Relaxed crystal structures

HoBi2O4I (P4/mmm), relaxed in r2SCAN:
{"group": "P4/mmm", "cell": {"a": 3.902, "c": 9.675}, "sites": [["Ho", "1a", 0, 0, 0], ["Bi", "2h", 0.5, 0.5, 0.2539], ["O", "4i", 0, 0.5, 0.1405], ["I", "1b", 0, 0, 0.5]]}

HoBiCd2O6 (R3), relaxed in r2SCAN:
{"group": "R3", "cell": {"a": 5.679, "c": 14.852}, "sites": [["Ho", "3a", 0, 0, 0], ["Bi", "3a", 0, 0, 0.4947], ["Cd", "3a", 0, 0, 0.2759], ["Cd", "3a", 0, 0, 0.7792], ["O", "9b", 0.0569, 0.367, 0.0695], ["O", "9b", 0.6587, 0.9521, 0.5653]]}

HoBiHg2O6 (R-3), relaxed in r2SCAN:
{"group": "R-3", "cell": {"a": 5.755, "c": 14.801}, "sites": [["Ho", "3a", 0, 0, 0], ["Bi", "3b", 0, 0, 0.5], ["Hg", "6c", 0, 0, 0.2472], ["O", "18f", 0.0133, 0.3895, 0.2479]]}

Ca2HoBiO6 (R3), relaxed in r2SCAN:
{"group": "R3", "cell": {"a": 5.76, "c": 14.795}, "sites": [["Ho", "3a", 0, 0, 0], ["Bi", "3a", 0, 0, 0.4942], ["Ca", "3a", 0, 0, 0.2766], ["Ca", "3a", 0, 0, 0.7784], ["O", "9b", 0.068, 0.366, 0.0679], ["O", "9b", 0.6572, 0.9393, 0.564]]}

Pb2HoBiO6 (R3), relaxed in r2SCAN:
{"group": "R3", "cell": {"a": 5.999, "c": 14.811}, "sites": [["Ho", "3a", 0, 0, 0], ["Bi", "3a", 0, 0, 0.4955], ["Pb", "3a", 0, 0, 0.2723], ["Pb", "3a", 0, 0, 0.7712], ["O", "9b", 0.1149, 0.3643, 0.0685], ["O", "9b", 0.6568, 0.8894, 0.5645]]}

Ho2AgBiO6 (R3), relaxed in r2SCAN:
{"group": "R3", "cell": {"a": 5.744, "c": 15.331}, "sites": [["Ag", "3a", 0, 0, 0], ["Bi", "3a", 0, 0, 0.4598], ["Ho", "3a", 0, 0, 0.2544], ["Ho", "3a", 0, 0, 0.7636], ["O", "9b", 0.0397, 0.4103, 0.0314], ["O", "9b", 0.6684, 0.9857, 0.5217]]}

HoAg2BiTe4 (Pm), relaxed in r2SCAN:
{"group": "Pm", "cell": {"a": 7.801, "b": 4.466, "c": 7.387, "beta": 89.65}, "sites": [["Ho", "1a", 0, 0, 0], ["Bi", "1b", 0.5204, 0.5, 0.065], ["Te", "1a", 0.3225, 0, 0.2536], ["Te", "1b", 0.8589, 0.5, 0.253], ["Te", "1a", 0.674, 0, 0.7789], ["Te", "1b", 0.1803, 0.5, 0.7835], ["Ag", "1a", 0.3441, 0, 0.6232], ["Ag", "1b", 0.8522, 0.5, 0.6317]]}

HoBiTe3 (R3c), relaxed in r2SCAN:
{"group": "R3c", "cell": {"a": 7.776, "c": 20.999}, "sites": [["Ho", "6a", 0, 0, 0], ["Bi", "6a", 0, 0, 0.3101], ["Te", "18b", 0.0325, 0.3491, 0.0759]]}

HoBi2RhO6 (R3), relaxed in r2SCAN:
{"group": "R3", "cell": {"a": 5.801, "c": 14.467}, "sites": [["Ho", "3a", 0, 0, 0], ["Rh", "3a", 0, 0, 0.4868], ["Bi", "3a", 0, 0, 0.275], ["Bi", "3a", 0, 0, 0.7815], ["O", "9b", 0.0997, 0.3738, 0.0653], ["O", "9b", 0.6484, 0.9159, 0.5577]]}
